Relaxed structures from a DFT study of tricarbonyl(1,3-cyclohexadiene)ruthenium adsorbed on TiN(111), with a full layer of O in the places of the next N

They can include metastable forms and reference structures, such as a clean host or a free molecule. Learned potentials proposed many of the starting structures, and made any amorphous part.

A slab (C9H8N36O27RuTi48), relaxed in r2SCAN+rVV10 with the first 48 atoms held:
129
Lattice="10.3475 0 0 -5.1737 8.9612 0 0 0 30" pbc="T T F"
O 1.725 0 5
O 6.898 0 5
O -0.862 1.494 5
O 4.311 1.494 5
O 1.725 2.987 5
O 6.898 2.987 5
O -0.862 4.481 5
O 4.311 4.481 5
O -3.449 5.974 5
O 1.725 5.974 5
O -0.862 7.468 5
O 4.311 7.468 5
Ti 3.449 0 5.95
Ti 8.623 0 5.95
Ti 0.862 1.494 5.95
Ti 6.036 1.494 5.95
Ti -1.725 2.987 5.95
Ti 3.449 2.987 5.95
Ti 0.862 4.481 5.95
Ti 6.036 4.481 5.95
Ti -1.725 5.974 5.95
Ti 3.449 5.974 5.95
Ti -4.311 7.468 5.95
Ti 0.862 7.468 5.95
N 0 0 7.17
N 5.174 0 7.17
N 2.587 1.494 7.17
N 7.761 1.494 7.17
N 0 2.987 7.17
N 5.174 2.987 7.17
N -2.587 4.481 7.17
N 2.587 4.481 7.17
N 0 5.974 7.17
N 5.174 5.974 7.17
N -2.587 7.468 7.17
N 2.587 7.468 7.17
Ti 1.725 0 8.389
Ti 6.898 0 8.389
Ti -0.862 1.494 8.389
Ti 4.311 1.494 8.389
Ti 1.725 2.987 8.389
Ti 6.898 2.987 8.389
Ti -0.862 4.481 8.389
Ti 4.311 4.481 8.389
Ti -3.449 5.974 8.389
Ti 1.725 5.974 8.389
Ti -0.862 7.468 8.389
Ti 4.311 7.468 8.389
N 3.45 0.002 9.61
N 8.623 0.002 9.61
N 0.863 1.495 9.611
N 6.037 1.494 9.611
N -1.723 2.988 9.608
N 3.45 2.988 9.608
N 0.863 4.482 9.609
N 6.037 4.482 9.608
N -1.723 5.976 9.61
N 3.45 5.976 9.609
N -4.311 7.47 9.608
N 0.863 7.47 9.609
Ti 0.001 0 10.821
Ti 5.175 0.001 10.821
Ti 2.59 1.497 10.82
Ti 7.763 1.497 10.823
Ti 0 2.991 10.82
Ti 5.173 2.991 10.819
Ti -2.585 4.481 10.816
Ti 2.589 4.481 10.819
Ti 0.004 5.976 10.82
Ti 5.177 5.977 10.816
Ti -2.587 7.471 10.82
Ti 2.587 7.471 10.819
N 1.727 0.001 12.061
N 6.9 0.002 12.062
N -0.862 1.495 12.061
N 4.312 1.495 12.061
N 1.726 2.99 12.059
N 6.901 2.988 12.057
N -0.861 4.481 12.058
N 4.311 4.48 12.053
N -3.448 5.979 12.054
N 1.723 5.977 12.057
N -0.86 7.472 12.06
N 4.315 7.474 12.058
Ti 3.454 0.012 13.314
Ti 8.626 0.013 13.313
Ti 0.867 1.508 13.296
Ti 6.04 1.507 13.303
Ti -1.717 3.002 13.307
Ti 3.456 3 13.307
Ti 0.873 4.493 13.302
Ti 6.042 4.49 13.281
Ti -1.714 5.983 13.29
Ti 3.457 5.985 13.277
Ti -4.308 7.476 13.313
Ti 0.871 7.479 13.31
O 0.003 -0.001 14.232
O 5.173 0 14.23
O 2.587 1.499 14.225
O 7.76 1.501 14.225
O 0 2.99 14.231
O 5.173 2.993 14.231
O -2.587 4.484 14.23
O 2.592 4.483 14.234
O 0.001 5.975 14.23
O 5.176 5.973 14.223
O -2.589 7.462 14.226
O 2.589 7.463 14.226
H 6.663 5.129 16.337
H 4.114 5.148 16.382
O 3.214 8.924 16.843
O -2.641 8.883 16.882
C 4.057 8.257 17.243
C 4.696 5.209 17.293
C 6.112 5.198 17.267
C -3.508 8.235 17.257
Ru 5.435 7.161 17.994
C 6.743 5.433 18.53
H -2.531 5.591 18.508
C 4.113 5.455 18.575
H 3.042 5.632 18.59
C 5.443 7.914 19.74
H 4.28 3.741 19.836
H 6.584 3.713 19.784
C 6.211 4.744 19.768
C 4.675 4.762 19.797
H 6.62 5.231 20.656
H 4.312 5.265 20.696
O 5.445 8.293 20.821

A slab (C9H8N36O27RuTi48), relaxed in r2SCAN+rVV10 with the first 48 atoms held:
129
Lattice="10.3475 0 0 -5.1737 8.9612 0 0 0 30" pbc="T T F"
O 1.725 0 5
O 6.898 0 5
O -0.862 1.494 5
O 4.311 1.494 5
O 1.725 2.987 5
O 6.898 2.987 5
O -0.862 4.481 5
O 4.311 4.481 5
O -3.449 5.974 5
O 1.725 5.974 5
O -0.862 7.468 5
O 4.311 7.468 5
Ti 3.449 0 5.95
Ti 8.623 0 5.95
Ti 0.862 1.494 5.95
Ti 6.036 1.494 5.95
Ti -1.725 2.987 5.95
Ti 3.449 2.987 5.95
Ti 0.862 4.481 5.95
Ti 6.036 4.481 5.95
Ti -1.725 5.974 5.95
Ti 3.449 5.974 5.95
Ti -4.311 7.468 5.95
Ti 0.862 7.468 5.95
N 0 0 7.17
N 5.174 0 7.17
N 2.587 1.494 7.17
N 7.761 1.494 7.17
N 0 2.987 7.17
N 5.174 2.987 7.17
N -2.587 4.481 7.17
N 2.587 4.481 7.17
N 0 5.974 7.17
N 5.174 5.974 7.17
N -2.587 7.468 7.17
N 2.587 7.468 7.17
Ti 1.725 0 8.389
Ti 6.898 0 8.389
Ti -0.862 1.494 8.389
Ti 4.311 1.494 8.389
Ti 1.725 2.987 8.389
Ti 6.898 2.987 8.389
Ti -0.862 4.481 8.389
Ti 4.311 4.481 8.389
Ti -3.449 5.974 8.389
Ti 1.725 5.974 8.389
Ti -0.862 7.468 8.389
Ti 4.311 7.468 8.389
N 3.451 0.002 9.608
N 8.624 0.002 9.609
N 0.863 1.495 9.608
N 6.037 1.496 9.608
N -1.724 2.989 9.611
N 3.45 2.989 9.611
N 0.863 4.482 9.61
N 6.037 4.482 9.61
N -1.724 5.975 9.608
N 3.45 5.975 9.609
N -4.311 7.469 9.609
N 0.864 7.469 9.61
Ti 0.002 0.004 10.82
Ti 5.176 0.004 10.816
Ti 2.587 1.495 10.818
Ti 7.761 1.494 10.819
Ti 0.003 2.989 10.819
Ti 5.176 2.989 10.822
Ti -2.586 4.485 10.822
Ti 2.588 4.485 10.822
Ti 0 5.976 10.82
Ti 5.174 5.976 10.82
Ti -2.583 7.469 10.817
Ti 2.591 7.47 10.82
N 1.725 0.005 12.053
N 6.9 0.004 12.057
N -0.861 1.495 12.059
N 4.314 1.497 12.056
N 1.726 2.99 12.061
N 6.899 2.99 12.061
N -0.859 4.484 12.061
N 4.313 4.483 12.062
N -3.446 5.973 12.059
N 1.727 5.974 12.06
N -0.861 7.468 12.055
N 4.31 7.47 12.057
Ti 3.456 0.012 13.283
Ti 8.634 0.01 13.303
Ti 0.87 1.504 13.308
Ti 6.045 1.502 13.308
Ti -1.719 2.997 13.296
Ti 3.454 2.998 13.304
Ti 0.867 4.494 13.315
Ti 6.04 4.492 13.313
Ti -1.722 5.989 13.311
Ti 3.457 5.987 13.309
Ti -4.305 7.478 13.277
Ti 0.872 7.481 13.288
O 0.006 0.001 14.234
O 5.174 0.001 14.23
O 2.587 1.49 14.23
O 7.761 1.493 14.23
O 0 2.984 14.224
O 5.173 2.982 14.224
O -2.583 4.482 14.231
O 2.587 4.482 14.23
O -0.002 5.983 14.226
O 5.175 5.98 14.228
O -2.584 7.473 14.223
O 2.587 7.47 14.231
H -1.051 8.306 16.342
H -3.598 8.248 16.394
O 5.899 4.471 16.834
O 0.058 4.568 16.876
C 6.738 5.14 17.238
C -0.822 5.2 17.252
C -3.013 8.192 17.303
C -1.598 8.223 17.273
Ru -2.243 6.248 17.994
H 0.116 7.852 18.508
C -0.961 7.993 18.534
H 5.69 7.737 18.602
C -3.589 7.931 18.586
C -2.22 5.488 19.736
H 4.03 0.744 19.795
C -3.034 8.625 19.811
C -1.499 8.668 19.776
H 1.727 0.679 19.856
H -3.387 8.112 20.707
H -1.08 8.185 20.661
O -2.209 5.106 20.817

A slab (C9H8N36O27RuTi48), relaxed in r2SCAN+rVV10 with the first 48 atoms held:
129
Lattice="10.3475 0 0 -5.1737 8.9612 0 0 0 30" pbc="T T F"
O 1.725 0 5
O 6.898 0 5
O -0.862 1.494 5
O 4.311 1.494 5
O 1.725 2.987 5
O 6.898 2.987 5
O -0.862 4.481 5
O 4.311 4.481 5
O -3.449 5.974 5
O 1.725 5.974 5
O -0.862 7.468 5
O 4.311 7.468 5
Ti 3.449 0 5.95
Ti 8.623 0 5.95
Ti 0.862 1.494 5.95
Ti 6.036 1.494 5.95
Ti -1.725 2.987 5.95
Ti 3.449 2.987 5.95
Ti 0.862 4.481 5.95
Ti 6.036 4.481 5.95
Ti -1.725 5.974 5.95
Ti 3.449 5.974 5.95
Ti -4.311 7.468 5.95
Ti 0.862 7.468 5.95
N 0 0 7.17
N 5.174 0 7.17
N 2.587 1.494 7.17
N 7.761 1.494 7.17
N 0 2.987 7.17
N 5.174 2.987 7.17
N -2.587 4.481 7.17
N 2.587 4.481 7.17
N 0 5.974 7.17
N 5.174 5.974 7.17
N -2.587 7.468 7.17
N 2.587 7.468 7.17
Ti 1.725 0 8.389
Ti 6.898 0 8.389
Ti -0.862 1.494 8.389
Ti 4.311 1.494 8.389
Ti 1.725 2.987 8.389
Ti 6.898 2.987 8.389
Ti -0.862 4.481 8.389
Ti 4.311 4.481 8.389
Ti -3.449 5.974 8.389
Ti 1.725 5.974 8.389
Ti -0.862 7.468 8.389
Ti 4.311 7.468 8.389
N 3.451 0.002 9.609
N 8.623 0.002 9.609
N 0.863 1.495 9.609
N 6.037 1.496 9.611
N -1.724 2.989 9.608
N 3.451 2.989 9.609
N 0.863 4.482 9.609
N 6.037 4.482 9.61
N -1.723 5.976 9.611
N 3.45 5.975 9.61
N -4.311 7.468 9.608
N 0.863 7.469 9.609
Ti 0.001 0.001 10.816
Ti 5.176 0 10.821
Ti 2.589 1.496 10.818
Ti 7.765 1.497 10.82
Ti 0 2.99 10.82
Ti 5.173 2.992 10.822
Ti -2.586 4.482 10.821
Ti 2.588 4.48 10.82
Ti 0.004 5.978 10.821
Ti 5.176 5.977 10.821
Ti -2.587 7.472 10.818
Ti 2.587 7.471 10.818
N 1.727 0.001 12.055
N 6.898 0.001 12.059
N -0.863 1.498 12.055
N 4.312 1.496 12.059
N 1.728 2.991 12.057
N 6.9 2.991 12.062
N -0.861 4.482 12.059
N 4.314 4.482 12.061
N -3.449 5.975 12.06
N 1.725 5.978 12.06
N -0.859 7.47 12.059
N 4.313 7.47 12.055
Ti 3.457 0.014 13.303
Ti 8.63 0.013 13.29
Ti 0.867 1.506 13.279
Ti 6.046 1.507 13.302
Ti -1.717 3 13.31
Ti 3.453 2.998 13.308
Ti 0.868 4.49 13.305
Ti 6.041 4.493 13.314
Ti -1.716 5.988 13.295
Ti 3.455 5.983 13.291
Ti -4.304 7.48 13.303
Ti 0.872 7.48 13.318
O 0.001 0 14.225
O 5.175 0.003 14.226
O 2.584 1.492 14.234
O 7.764 1.494 14.229
O 0.001 2.986 14.23
O 5.171 2.984 14.224
O -2.583 4.485 14.23
O 2.586 4.48 14.23
O 0.003 5.973 14.225
O 5.173 5.982 14.231
O -2.589 7.472 14.226
O 2.592 7.47 14.233
H 1.162 0.563 16.417
H 4.387 7.885 16.396
O 6.01 4.404 16.838
O -0.866 7.362 16.858
C 0.768 0.143 17.333
C 6.277 5.44 17.252
C -1.931 7.259 17.27
C 4.859 8.191 17.322
Ru -3.685 7.146 18.028
C 1.385 0.337 18.61
H 2.312 0.901 18.614
H 3.836 6.784 18.574
C 4.549 7.601 18.588
C 0.519 0.499 19.84
C -3.191 6.544 19.765
C 4.519 8.469 19.828
H 8.737 0.044 19.86
H 0.15 1.531 19.877
H 1.131 0.362 20.733
H 4.541 7.833 20.715
O -2.944 6.24 20.841

A slab (C9H8N36O27RuTi48), relaxed in r2SCAN+rVV10 with the first 48 atoms held:
129
Lattice="10.3475 0 0 -5.1737 8.9612 0 0 0 30" pbc="T T F"
O 1.725 0 5
O 6.898 0 5
O -0.862 1.494 5
O 4.311 1.494 5
O 1.725 2.987 5
O 6.898 2.987 5
O -0.862 4.481 5
O 4.311 4.481 5
O -3.449 5.974 5
O 1.725 5.974 5
O -0.862 7.468 5
O 4.311 7.468 5
Ti 3.449 0 5.95
Ti 8.623 0 5.95
Ti 0.862 1.494 5.95
Ti 6.036 1.494 5.95
Ti -1.725 2.987 5.95
Ti 3.449 2.987 5.95
Ti 0.862 4.481 5.95
Ti 6.036 4.481 5.95
Ti -1.725 5.974 5.95
Ti 3.449 5.974 5.95
Ti -4.311 7.468 5.95
Ti 0.862 7.468 5.95
N 0 0 7.17
N 5.174 0 7.17
N 2.587 1.494 7.17
N 7.761 1.494 7.17
N 0 2.987 7.17
N 5.174 2.987 7.17
N -2.587 4.481 7.17
N 2.587 4.481 7.17
N 0 5.974 7.17
N 5.174 5.974 7.17
N -2.587 7.468 7.17
N 2.587 7.468 7.17
Ti 1.725 0 8.389
Ti 6.898 0 8.389
Ti -0.862 1.494 8.389
Ti 4.311 1.494 8.389
Ti 1.725 2.987 8.389
Ti 6.898 2.987 8.389
Ti -0.862 4.481 8.389
Ti 4.311 4.481 8.389
Ti -3.449 5.974 8.389
Ti 1.725 5.974 8.389
Ti -0.862 7.468 8.389
Ti 4.311 7.468 8.389
N 3.451 0.002 9.608
N 8.623 0.002 9.608
N 0.863 1.496 9.609
N 6.037 1.495 9.61
N -1.724 2.988 9.611
N 3.45 2.989 9.611
N 0.863 4.482 9.608
N 6.036 4.481 9.608
N -1.724 5.975 9.608
N 3.45 5.975 9.609
N -4.311 7.469 9.609
N 0.864 7.469 9.61
Ti 0 0.003 10.817
Ti 5.173 0.003 10.82
Ti 2.588 1.493 10.818
Ti 7.761 1.493 10.821
Ti 0.003 2.992 10.821
Ti 5.177 2.99 10.82
Ti -2.588 4.485 10.82
Ti 2.586 4.485 10.82
Ti 0.002 5.975 10.818
Ti 5.176 5.975 10.82
Ti -2.583 7.471 10.818
Ti 2.592 7.471 10.821
N 1.727 0.005 12.055
N 6.9 0.004 12.06
N -0.861 1.494 12.059
N 4.314 1.495 12.06
N 1.725 2.991 12.06
N 6.898 2.988 12.062
N -0.858 4.482 12.059
N 4.314 4.484 12.059
N -3.449 5.973 12.056
N 1.725 5.974 12.06
N -0.861 7.471 12.055
N 4.31 7.471 12.057
Ti 3.456 0.01 13.307
Ti 8.635 0.009 13.31
Ti 0.868 1.505 13.303
Ti 6.045 1.505 13.314
Ti -1.72 3.001 13.301
Ti 3.453 2.999 13.294
Ti 0.867 4.495 13.319
Ti 6.043 4.493 13.311
Ti -1.72 5.985 13.287
Ti 3.458 5.986 13.304
Ti -4.305 7.476 13.277
Ti 0.872 7.478 13.29
O 0.006 0.001 14.234
O 2.587 1.49 14.226
O 7.767 1.492 14.223
O 0 2.988 14.227
O 5.17 2.989 14.229
O -2.587 4.483 14.229
O 2.588 4.484 14.226
O -0.002 5.978 14.234
O 5.175 5.976 14.231
O -2.584 7.471 14.225
O 2.589 7.47 14.23
O -0.003 8.958 14.231
H -1.198 7.33 16.371
H -3.605 8.162 16.431
O 6.15 1.549 16.82
O 1.837 3.015 16.868
C 5.126 1.244 17.235
C 2.47 2.149 17.273
C -1.689 7.576 17.305
C -3.027 8.037 17.338
Ru 3.469 0.696 18.02
H 0.064 7.416 18.53
H 0.723 0.008 18.644
C -1.004 7.609 18.562
C -3.491 8.462 18.624
C 3.75 1.425 19.755
H -1.684 6.037 19.837
C -1.715 7.132 19.81
C -3.167 7.631 19.847
H -3.863 6.785 19.892
H -1.167 7.474 20.69
H -3.349 8.225 20.744
O 3.895 1.792 20.831

A slab (C9H8N36O27RuTi48), relaxed in r2SCAN+rVV10 with the first 48 atoms held:
129
Lattice="10.3475 0 0 -5.1737 8.9612 0 0 0 30" pbc="T T F"
O 1.725 0 5
O 6.898 0 5
O -0.862 1.494 5
O 4.311 1.494 5
O 1.725 2.987 5
O 6.898 2.987 5
O -0.862 4.481 5
O 4.311 4.481 5
O -3.449 5.974 5
O 1.725 5.974 5
O -0.862 7.468 5
O 4.311 7.468 5
Ti 3.449 0 5.95
Ti 8.623 0 5.95
Ti 0.862 1.494 5.95
Ti 6.036 1.494 5.95
Ti -1.725 2.987 5.95
Ti 3.449 2.987 5.95
Ti 0.862 4.481 5.95
Ti 6.036 4.481 5.95
Ti -1.725 5.974 5.95
Ti 3.449 5.974 5.95
Ti -4.311 7.468 5.95
Ti 0.862 7.468 5.95
N 0 0 7.17
N 5.174 0 7.17
N 2.587 1.494 7.17
N 7.761 1.494 7.17
N 0 2.987 7.17
N 5.174 2.987 7.17
N -2.587 4.481 7.17
N 2.587 4.481 7.17
N 0 5.974 7.17
N 5.174 5.974 7.17
N -2.587 7.468 7.17
N 2.587 7.468 7.17
Ti 1.725 0 8.389
Ti 6.898 0 8.389
Ti -0.862 1.494 8.389
Ti 4.311 1.494 8.389
Ti 1.725 2.987 8.389
Ti 6.898 2.987 8.389
Ti -0.862 4.481 8.389
Ti 4.311 4.481 8.389
Ti -3.449 5.974 8.389
Ti 1.725 5.974 8.389
Ti -0.862 7.468 8.389
Ti 4.311 7.468 8.389
N 3.435 0 9.595
N 8.624 0 9.605
N 0.858 1.49 9.616
N 6.041 1.494 9.614
N 3.45 2.989 9.618
N 8.622 2.981 9.615
N 0.871 4.494 9.594
N 6.043 4.47 9.595
N -1.724 5.977 9.618
N 3.449 5.981 9.615
N -4.313 7.473 9.615
N 0.869 7.47 9.614
Ti 5.132 0 10.784
Ti 2.577 1.474 10.828
Ti 0.023 3.027 10.78
Ti 5.197 2.99 10.833
Ti 2.576 4.505 10.83
Ti 7.749 4.461 10.824
Ti 5.196 5.939 10.786
Ti 0.027 5.976 10.831
Ti -2.596 7.49 10.838
Ti 10.297 0.003 10.878
Ti 7.79 1.45 10.873
Ti 2.614 7.517 10.882
N 6.848 0.001 12.014
N -0.834 1.543 12.013
N 4.34 7.425 12.018
N 1.729 0.001 12.061
N 4.302 1.49 12.06
N 1.723 2.999 12.057
N 6.898 2.995 12.054
N -0.85 4.488 12.055
N 4.321 4.477 12.06
N 1.723 5.972 12.06
N 6.899 5.966 12.062
N -0.871 7.475 12.059
Ti 0.827 1.501 13.206
Ti 6.059 1.466 13.191
Ti -1.698 2.964 13.197
Ti 3.472 6.01 13.201
Ti 0.876 7.503 13.2
Ti 5.999 7.478 13.213
Ti 3.464 2.996 13.333
Ti -1.727 5.99 13.327
Ti 3.458 0.016 13.366
Ti 0.864 4.484 13.382
Ti 6.043 4.503 13.366
O 2.595 1.496 14.232
O -0.002 2.993 14.242
O 5.176 2.993 14.233
O 2.578 4.469 14.233
O 7.757 4.481 14.235
O -0.005 5.962 14.238
O 5.175 5.975 14.244
O -2.578 7.47 14.235
O 5.176 0.001 14.251
O 7.775 1.495 14.35
O 10.336 0.004 14.377
O 2.583 7.465 14.385
Ti 8.611 0.002 14.919
H 6.386 0.08 16.095
H 6.88 2.514 16.236
O 3.755 5.811 16.798
O 0.752 1.655 16.877
C 6.874 0.489 16.982
C 3.74 6.928 17.018
C -0.089 0.914 17.087
C 6.698 1.988 17.169
H 5.642 2.153 17.412
Ru 3.704 8.717 17.8
H 8.437 3.076 17.865
H 1.03 7.689 18.162
C 1.551 8.639 18.161
C 7.601 2.512 18.284
H 7.057 3.209 18.933
C 8.133 1.376 19.129
C 4.941 8.044 19.087
C 7.361 0.185 19.318
O 5.683 7.646 19.86
H 8.777 1.664 19.955
H 2.197 8.582 20.244

A slab (C9H8N36O27RuTi48), relaxed in rev-vdW-DF2 with the first 48 atoms held:
129
Lattice="10.362 0 0 -5.181 8.9737 0 0 0 30.042" pbc="T T F"
O 1.727 0 5.007
O 6.908 0 5.007
O -0.863 1.496 5.007
O 4.317 1.496 5.007
O 1.727 2.991 5.007
O 6.908 2.991 5.007
O -0.863 4.487 5.007
O 4.317 4.487 5.007
O -3.454 5.982 5.007
O 1.727 5.982 5.007
O -0.863 7.479 5.007
O 4.317 7.479 5.007
Ti 3.454 0 5.958
Ti 8.635 0 5.958
Ti 0.863 1.496 5.958
Ti 6.045 1.496 5.958
Ti -1.727 2.991 5.958
Ti 3.454 2.991 5.958
Ti 0.863 4.487 5.958
Ti 6.045 4.487 5.958
Ti -1.727 5.982 5.958
Ti 3.454 5.982 5.958
Ti -4.317 7.479 5.958
Ti 0.863 7.479 5.958
N 0 0 7.18
N 5.181 0 7.18
N 2.591 1.496 7.18
N 7.772 1.496 7.18
N 0 2.991 7.18
N 5.181 2.991 7.18
N -2.591 4.487 7.18
N 2.591 4.487 7.18
N 0 5.982 7.18
N 5.181 5.982 7.18
N -2.591 7.479 7.18
N 2.591 7.479 7.18
Ti 1.727 0 8.401
Ti 6.908 0 8.401
Ti -0.863 1.496 8.401
Ti 4.317 1.496 8.401
Ti 1.727 2.991 8.401
Ti 6.908 2.991 8.401
Ti -0.863 4.487 8.401
Ti 4.317 4.487 8.401
Ti -3.454 5.982 8.401
Ti 1.727 5.982 8.401
Ti -0.863 7.479 8.401
Ti 4.317 7.479 8.401
N 3.455 0.002 9.623
N 8.635 0.002 9.623
N 0.864 1.497 9.623
N 6.045 1.497 9.623
N -1.726 2.992 9.622
N 3.454 2.992 9.621
N 0.864 4.488 9.622
N 6.046 4.488 9.621
N -1.726 5.984 9.622
N 3.454 5.984 9.621
N -4.317 7.481 9.621
N 0.864 7.48 9.622
Ti 0.001 0.002 10.836
Ti 5.182 0.002 10.837
Ti 2.592 1.5 10.836
Ti 7.773 1.5 10.837
Ti 0 2.995 10.837
Ti 5.181 2.995 10.834
Ti -2.588 4.489 10.833
Ti 2.593 4.488 10.835
Ti 0.003 5.985 10.836
Ti 5.183 5.986 10.832
Ti -2.59 7.481 10.835
Ti 2.591 7.481 10.834
N 1.729 0.002 12.075
N 6.909 0.002 12.076
N -0.863 1.498 12.075
N 4.319 1.497 12.075
N 1.728 2.994 12.074
N 6.91 2.991 12.072
N -0.862 4.488 12.074
N 4.317 4.487 12.068
N -3.452 5.987 12.069
N 1.725 5.986 12.072
N -0.862 7.482 12.075
N 4.32 7.484 12.07
Ti 3.457 0.01 13.327
Ti 8.638 0.012 13.323
Ti 0.867 1.507 13.317
Ti 6.048 1.509 13.323
Ti -1.721 3.006 13.324
Ti 3.46 3.003 13.321
Ti 0.873 4.498 13.318
Ti 6.049 4.497 13.296
Ti -1.719 5.991 13.311
Ti 3.461 5.993 13.295
Ti -4.315 7.486 13.322
Ti 0.872 7.488 13.327
O 5.181 0 14.257
O 2.591 1.5 14.254
O 7.772 1.501 14.254
O 0 2.993 14.259
O 5.18 2.997 14.259
O -2.593 4.491 14.26
O 2.596 4.49 14.262
O 0 5.984 14.259
O 5.182 5.983 14.252
O -2.593 7.474 14.255
O 2.593 7.474 14.254
O -5.18 8.973 14.26
H 3.987 5.115 16.423
H 6.552 5.116 16.426
O -2.82 8.881 17.034
O 3.025 8.9 17.009
C 4.557 5.161 17.351
C 5.978 5.16 17.353
C -3.686 8.215 17.403
C 3.88 8.224 17.39
Ru 5.27 7.109 18.113
C 3.946 5.37 18.632
C 6.586 5.366 18.636
H -2.695 5.538 18.639
H 2.866 5.545 18.633
H 4.104 3.619 19.855
H 6.418 3.614 19.857
C 6.034 4.65 19.853
C 4.493 4.653 19.851
C 5.263 7.828 19.88
H 4.103 5.13 20.763
H 6.424 5.124 20.765
O 5.258 8.187 20.977

A slab (C9H8N36O27RuTi48), relaxed in vdW-DF2 with the first 48 atoms held:
129
Lattice="10.6041 0 0 -5.3021 9.1834 0 0 0 30.744" pbc="T T F"
O 1.768 0 5.124
O 7.069 0 5.124
O -0.883 1.531 5.124
O 4.418 1.531 5.124
O 1.768 3.061 5.124
O 7.069 3.061 5.124
O -0.883 4.592 5.124
O 4.418 4.592 5.124
O -3.535 6.122 5.124
O 1.768 6.122 5.124
O -0.883 7.653 5.124
O 4.418 7.653 5.124
Ti 3.534 0 6.098
Ti 8.837 0 6.098
Ti 0.883 1.531 6.098
Ti 6.186 1.531 6.098
Ti -1.768 3.061 6.098
Ti 3.534 3.061 6.098
Ti 0.883 4.592 6.098
Ti 6.186 4.592 6.098
Ti -1.768 6.122 6.098
Ti 3.534 6.122 6.098
Ti -4.418 7.653 6.098
Ti 0.883 7.653 6.098
N 0 0 7.348
N 5.302 0 7.348
N 2.651 1.531 7.348
N 7.953 1.531 7.348
N 0 3.061 7.348
N 5.302 3.061 7.348
N -2.651 4.592 7.348
N 2.651 4.592 7.348
N 0 6.122 7.348
N 5.302 6.122 7.348
N -2.651 7.653 7.348
N 2.651 7.653 7.348
Ti 1.768 0 8.597
Ti 7.069 0 8.597
Ti -0.883 1.531 8.597
Ti 4.418 1.531 8.597
Ti 1.768 3.061 8.597
Ti 7.069 3.061 8.597
Ti -0.883 4.592 8.597
Ti 4.418 4.592 8.597
Ti -3.535 6.122 8.597
Ti 1.768 6.122 8.597
Ti -0.883 7.653 8.597
Ti 4.418 7.653 8.597
N -1.766 3.062 9.832
N 3.535 3.062 9.832
N -4.417 7.655 9.831
N 0.884 7.655 9.833
N 3.535 0.002 9.854
N 8.837 0.002 9.853
N 0.885 1.532 9.853
N 6.187 1.531 9.853
N 0.884 4.593 9.852
N 6.187 4.593 9.851
N -1.765 6.124 9.852
N 3.535 6.124 9.851
Ti 2.667 1.56 11.095
Ti 7.97 1.561 11.095
Ti -0.029 3.065 11.09
Ti 5.273 3.063 11.087
Ti -2.633 4.569 11.087
Ti 2.668 4.568 11.088
Ti 0.018 6.151 11.093
Ti 5.319 6.152 11.087
Ti -2.68 7.655 11.089
Ti 2.623 7.656 11.09
Ti -5.286 9.16 11.09
Ti 0.016 9.16 11.091
N 7.083 3.062 12.349
N 4.412 4.581 12.347
N -3.539 6.135 12.345
N 4.433 7.657 12.349
N -0.889 1.544 12.353
N 4.413 1.543 12.354
N 1.781 3.064 12.352
N -0.889 4.582 12.354
N 1.76 6.135 12.35
N -0.869 7.656 12.353
N -3.539 9.174 12.354
N 1.762 9.174 12.357
Ti 3.535 0.006 13.576
Ti 8.838 0.012 13.574
Ti 0.887 1.537 13.571
Ti 6.189 1.54 13.575
Ti 0.892 4.6 13.57
Ti 6.189 4.599 13.551
Ti -1.759 6.13 13.564
Ti 3.54 6.131 13.555
Ti -1.76 3.073 13.787
Ti 3.54 3.068 13.786
Ti -4.416 7.662 13.778
Ti 0.89 7.663 13.792
O 2.659 1.55 14.569
O 7.96 1.552 14.567
O -0.014 3.063 14.575
O 5.288 3.068 14.574
O -2.646 4.584 14.575
O 2.665 4.584 14.577
O 0.009 6.139 14.573
O 5.311 6.134 14.563
O -2.667 7.645 14.568
O 2.64 7.647 14.572
O -5.293 9.172 14.572
O 0.008 9.172 14.573
H 6.941 5.3 16.779
H 4.398 5.385 16.824
O 8.796 0.028 17.305
O -2.468 9.093 17.339
C 4.974 5.411 17.739
C 6.398 5.368 17.713
C -3.367 8.48 17.723
C 4.355 8.557 17.71
Ru 5.763 7.412 18.474
C 4.375 5.636 19.021
C 7.052 5.555 18.975
H -2.474 5.677 18.953
H 3.307 5.829 19.036
H 6.833 3.836 20.241
C 6.492 4.878 20.226
H 4.526 3.913 20.292
C 4.936 4.931 20.255
C 5.787 8.175 20.279
H 6.909 5.352 21.116
H 4.584 5.436 21.157
O -4.809 8.558 21.369
